Relaxed surfaces of Pd3Fe (P-3m1)

Miller indices refer to the conventional cell with roughly a = 5.5 Å, c = 6.6 Å. A slab's termination, or an adsorbate's site, needn't be the most stable one. Unless it was free, the lattice is the bulk crystal's, which may come from another functional.

A (0001) slab (6 Fe and 18 Pd atoms, net moment 25 μB), relaxed in r2SCAN:
24
Lattice="5.5041 0 0 -2.752 4.7667 0 0 0 25.1483" pbc="T T F"
Pd 0 1.613 7.165
Pd 2.752 1.589 7.164
Pd -1.355 3.96 7.165
Pd 1.355 3.96 7.165
Pd 0 0 9.288
Fe 2.752 0.053 9.27
Fe 1.422 2.357 9.27
Fe 4.082 2.357 9.27
Pd 0 3.178 11.346
Pd 1.392 0.804 11.426
Pd 4.112 0.804 11.426
Pd 2.752 3.159 11.426
Pd 0 1.608 13.722
Pd -1.36 3.963 13.722
Pd 1.36 3.963 13.722
Pd 2.752 1.589 13.802
Pd 0 0 15.861
Fe -1.33 2.41 15.879
Fe 1.33 2.41 15.879
Fe 0 4.714 15.879
Pd 1.397 0.807 17.983
Pd 4.107 0.807 17.983
Pd 0 3.178 17.984
Pd 2.752 3.154 17.983

A (20-21) slab (15 Fe and 45 Pd atoms, net moment 62.9 μB), relaxed in r2SCAN:
60
Lattice="5.5041 0 0 2.752 14.0214 0 0 0 23.3153" pbc="T T F"
Pd 5.504 1.405 7.14
Pd 5.504 11.012 7.146
Pd 2.752 1.39 7.169
Pd 1.391 3.888 7.165
Pd 4.113 3.888 7.165
Pd 5.504 6.171 7.182
Pd 4.119 8.501 7.19
Pd 6.889 8.501 7.19
Pd 2.752 10.972 7.175
Fe 2.752 6.156 7.343
Fe 4.087 13.205 7.344
Fe 6.921 13.205 7.344
Fe 1.387 5.406 9.348
Fe 4.117 5.406 9.348
Fe 2.752 12.431 9.338
Pd 1.359 0.702 9.419
Pd 4.145 0.702 9.419
Pd 2.752 3.141 9.408
Pd 5.504 3.18 9.443
Pd 2.752 7.655 9.42
Pd 5.504 7.668 9.432
Pd 4.112 10.137 9.434
Pd 6.896 10.137 9.434
Pd 5.504 12.407 9.443
Pd 1.359 6.846 11.627
Pd 4.145 6.846 11.627
Pd 2.752 13.811 11.624
Pd 1.359 2.314 11.688
Pd 4.145 2.314 11.688
Pd 2.752 4.58 11.658
Fe 5.504 4.58 11.658
Pd 2.752 9.316 11.651
Pd 5.504 9.371 11.692
Fe 4.128 11.591 11.658
Fe 6.88 11.591 11.658
Pd 5.504 13.865 11.664
Pd 2.752 1.505 13.896
Pd 5.504 1.492 13.883
Pd 2.752 6.019 13.908
Pd 5.504 5.98 13.873
Pd 4.145 8.458 13.897
Pd 6.863 8.458 13.897
Pd 2.752 10.774 13.872
Pd 4.144 13.044 13.881
Pd 6.864 13.044 13.881
Fe 1.387 3.754 13.967
Fe 4.117 3.754 13.967
Fe 5.504 10.75 13.977
Fe 2.752 3.004 15.972
Fe 4.169 9.976 15.971
Fe 6.839 9.976 15.971
Pd 1.385 0.659 16.125
Pd 4.119 0.659 16.125
Pd 5.504 2.989 16.133
Pd 2.752 7.77 16.146
Pd 5.504 12.21 16.141
Pd 1.391 5.272 16.15
Pd 4.113 5.272 16.15
Pd 5.504 7.755 16.175
Pd 2.752 12.169 16.17
